Relaxed structures from a DFT study of Sb on Ir's site in Ir (Fm-3m)

They can include metastable forms and reference structures, such as a clean host or a free molecule. Learned potentials proposed many of the starting structures, and made any amorphous part.

A periodic cell (Ir215Sb), relaxed in r2SCAN:
216
Lattice="0 11.5368 11.5368 11.5368 0 11.5368 11.5368 11.5368 0" pbc="T T T"
Sb 0 0 0
Ir 1.95 1.95 0
Ir 3.863 3.863 0
Ir 5.768 5.768 0
Ir 7.674 7.674 0
Ir 9.587 9.587 0
Ir 3.85 1.926 1.926
Ir 1.926 3.85 1.926
Ir 5.771 3.845 1.925
Ir 3.845 5.771 1.925
Ir 7.691 5.766 1.925
Ir 5.766 7.691 1.925
Ir 9.611 7.687 1.926
Ir 7.687 9.611 1.926
Ir 1.95 0 1.95
Ir 0 1.95 1.95
Ir 11.537 9.587 1.95
Ir 9.587 11.537 1.95
Ir 1.926 1.926 3.85
Ir 5.771 1.925 3.845
Ir 3.846 3.846 3.846
Ir 7.691 3.846 3.846
Ir 1.925 5.771 3.845
Ir 5.768 5.768 3.846
Ir 9.612 5.766 3.845
Ir 3.846 7.691 3.846
Ir 7.691 7.691 3.846
Ir 5.766 9.612 3.845
Ir 9.611 9.611 3.85
Ir 11.537 11.537 3.845
Ir 3.863 0 3.863
Ir 0 3.863 3.863
Ir 11.537 7.674 3.863
Ir 7.674 11.537 3.863
Ir 5.768 0 5.768
Ir 3.845 1.925 5.771
Ir 7.691 1.925 5.766
Ir 1.925 3.845 5.771
Ir 5.768 3.846 5.768
Ir 9.612 3.845 5.766
Ir 0 5.768 5.768
Ir 3.846 5.768 5.768
Ir 7.69 5.768 5.768
Ir 11.537 5.768 5.768
Ir 1.925 7.691 5.766
Ir 5.768 7.69 5.768
Ir 9.612 7.691 5.771
Ir 13.462 7.691 5.771
Ir 3.845 9.612 5.766
Ir 7.691 9.612 5.771
Ir 11.537 9.614 5.768
Ir 15.382 9.612 5.771
Ir 5.768 11.537 5.768
Ir 9.614 11.537 5.768
Ir 13.46 11.537 5.768
Ir 7.691 13.462 5.771
Ir 11.537 13.46 5.768
Ir 9.612 15.382 5.771
Ir 7.674 0 7.674
Ir 5.766 1.925 7.691
Ir 9.611 1.926 7.687
Ir 3.846 3.846 7.691
Ir 7.691 3.846 7.691
Ir 11.537 3.863 7.674
Ir 1.925 5.766 7.691
Ir 5.768 5.768 7.69
Ir 9.612 5.771 7.691
Ir 13.462 5.771 7.691
Ir 0 7.674 7.674
Ir 3.846 7.691 7.691
Ir 7.691 7.691 7.691
Ir 11.537 7.692 7.692
Ir 15.383 7.691 7.691
Ir 1.926 9.611 7.687
Ir 5.771 9.612 7.691
Ir 9.614 9.614 7.692
Ir 13.459 9.614 7.692
Ir 17.303 9.612 7.691
Ir 3.863 11.537 7.674
Ir 7.692 11.537 7.692
Ir 11.537 11.537 7.693
Ir 15.381 11.537 7.692
Ir 5.771 13.462 7.691
Ir 9.614 13.459 7.692
Ir 13.459 13.459 7.692
Ir 7.691 15.383 7.691
Ir 11.537 15.381 7.692
Ir 9.612 17.303 7.691
Ir 9.587 0 9.587
Ir 7.687 1.926 9.611
Ir 11.537 1.95 9.587
Ir 5.766 3.845 9.612
Ir 9.611 3.85 9.611
Ir 3.845 5.766 9.612
Ir 7.691 5.771 9.612
Ir 11.537 5.768 9.614
Ir 15.382 5.771 9.612
Ir 1.926 7.687 9.611
Ir 5.771 7.691 9.612
Ir 9.614 7.692 9.614
Ir 13.459 7.692 9.614
Ir 17.303 7.691 9.612
Ir 0 9.587 9.587
Ir 3.85 9.611 9.611
Ir 7.692 9.614 9.614
Ir 11.537 9.614 9.614
Ir 15.382 9.614 9.614
Ir 1.95 11.537 9.587
Ir 5.768 11.537 9.614
Ir 9.614 11.537 9.614
Ir 13.46 11.537 9.614
Ir 17.305 11.537 9.614
Ir 7.692 13.459 9.614
Ir 11.537 13.46 9.614
Ir 15.382 13.459 9.614
Ir 5.771 15.382 9.612
Ir 9.614 15.382 9.614
Ir 13.459 15.382 9.614
Ir 7.691 17.303 9.612
Ir 11.537 17.305 9.614
Ir 9.587 1.95 11.537
Ir 11.537 3.845 11.537
Ir 7.674 3.863 11.537
Ir 5.768 5.768 11.537
Ir 9.614 5.768 11.537
Ir 13.46 5.768 11.537
Ir 3.863 7.674 11.537
Ir 7.692 7.692 11.537
Ir 11.537 7.693 11.537
Ir 15.381 7.692 11.537
Ir 1.95 9.587 11.537
Ir 5.768 9.614 11.537
Ir 9.614 9.614 11.537
Ir 13.46 9.614 11.537
Ir 17.305 9.614 11.537
Ir 3.845 11.537 11.537
Ir 7.693 11.537 11.537
Ir 11.537 11.537 11.537
Ir 15.381 11.537 11.537
Ir 19.228 11.537 11.537
Ir 5.768 13.46 11.537
Ir 9.614 13.46 11.537
Ir 13.46 13.46 11.537
Ir 17.305 13.46 11.537
Ir 7.692 15.381 11.537
Ir 11.537 15.381 11.537
Ir 15.381 15.381 11.537
Ir 9.614 17.305 11.537
Ir 13.46 17.305 11.537
Ir 11.537 19.228 11.537
Ir 7.691 5.771 13.462
Ir 11.537 5.768 13.46
Ir 5.771 7.691 13.462
Ir 9.614 7.692 13.459
Ir 13.459 7.692 13.459
Ir 7.692 9.614 13.459
Ir 11.537 9.614 13.46
Ir 15.382 9.614 13.459
Ir 5.768 11.537 13.46
Ir 9.614 11.537 13.46
Ir 13.46 11.537 13.46
Ir 17.305 11.537 13.46
Ir 7.692 13.459 13.459
Ir 11.537 13.46 13.46
Ir 15.382 13.459 13.459
Ir 19.224 13.463 13.463
Ir 9.614 15.382 13.459
Ir 13.459 15.382 13.459
Ir 17.303 15.382 13.462
Ir 21.147 15.387 13.463
Ir 11.537 17.305 13.46
Ir 15.382 17.303 13.462
Ir 13.463 19.224 13.463
Ir 15.387 21.147 13.463
Ir 9.612 5.771 15.382
Ir 7.691 7.691 15.383
Ir 11.537 7.692 15.381
Ir 5.771 9.612 15.382
Ir 9.614 9.614 15.382
Ir 13.459 9.614 15.382
Ir 7.692 11.537 15.381
Ir 11.537 11.537 15.381
Ir 15.381 11.537 15.381
Ir 9.614 13.459 15.382
Ir 13.459 13.459 15.382
Ir 17.303 13.462 15.382
Ir 21.147 13.463 15.387
Ir 11.537 15.381 15.381
Ir 15.383 15.383 15.383
Ir 19.228 15.383 15.383
Ir 13.462 17.303 15.382
Ir 17.305 17.305 15.383
Ir 15.383 19.228 15.383
Ir 13.463 21.147 15.387
Ir 9.612 7.691 17.303
Ir 7.691 9.612 17.303
Ir 11.537 9.614 17.305
Ir 9.614 11.537 17.305
Ir 13.46 11.537 17.305
Ir 11.537 13.46 17.305
Ir 15.382 13.462 17.303
Ir 13.462 15.382 17.303
Ir 17.305 15.383 17.305
Ir 15.383 17.305 17.305
Ir 19.227 17.305 17.305
Ir 17.305 19.227 17.305
Ir 11.537 11.537 19.228
Ir 13.463 13.463 19.224
Ir 15.383 15.383 19.228
Ir 17.305 17.305 19.227
Ir 19.228 19.228 19.228
Ir 21.147 21.147 19.224
Ir 15.387 13.463 21.147
Ir 13.463 15.387 21.147
Ir 21.147 19.224 21.147
Ir 19.224 21.147 21.147
